Relaxed structures: Fd-3m LiGa(111) on Im-3m Mo(111)

1 cell of LiGa(111) on 1 of Mo(111), with [01-1] along [10-1]; the film is strained by +2.6% and +2.6% in the plane and −0.3% along its normal. The learned potential PET-MAD placed the film on the substrate, for up to three pairs of terminations. DFT then relaxed up to 6 Å on each side of the interface, with the rest of the substrate held and the rest of the film rigid, and the same atoms of each slab alone.

The interface (8 Ga, 8 Li and 13 Mo atoms), relaxed in r2SCAN+rVV10:
29
Lattice="4.4531 0 0 -2.2266 3.8565 0 0 0 38.4" pbc="T T F"
Mo -2.221 3.851 6.807
Mo 2.231 1.283 7.527
Mo 0.003 2.567 8.251
Mo -2.224 3.853 9.246
Mo 2.229 1.284 10.142
Mo 0.001 2.57 11.033
Mo 0 0 11.989
Mo 2.24 1.278 12.886
Mo 0.013 2.563 13.759
Mo -2.209 3.846 14.723
Mo 2.265 1.264 15.554
Mo 0.022 2.558 16.483
Mo -2.184 3.833 17.346
Li 2.269 1.261 18.292
Ga 0.047 2.545 19.084
Ga -2.171 3.826 20.044
Li 2.274 1.26 20.967
Li 0.043 2.549 21.789
Ga -2.194 3.84 22.695
Ga 2.282 1.256 23.618
Li 0.055 2.541 24.497
Li -2.171 3.826 25.379
Ga 2.281 1.255 26.259
Ga 0.057 2.538 27.165
Li -2.171 3.819 28.01
Li 2.282 1.249 28.959
Ga 0.057 2.539 29.96
Ga -2.17 3.824 30.667
Li 2.28 1.253 31.668

The strained slab of Fd-3m LiGa(111) alone (8 Ga and 8 Li atoms), relaxed in r2SCAN+rVV10:
16
Lattice="4.4531 0 0 -2.2266 3.8565 0 0 0 26.88" pbc="T T F"
Li 2.208 1.305 6.553
Ga -0.031 2.597 7.633
Ga -2.209 3.855 8.366
Li 2.218 1.299 9.342
Li -0.026 2.595 10.332
Ga 4.407 0.037 11.191
Ga 2.213 1.304 12.119
Li -0.013 2.589 12.999
Li 4.44 0.018 13.88
Ga 2.213 1.303 14.76
Ga -0.011 2.586 15.667
Li 4.44 0.01 16.511
Li 2.213 1.297 17.461
Ga -0.012 2.587 18.462
Ga 4.441 0.015 19.168
Li 2.211 1.301 20.169
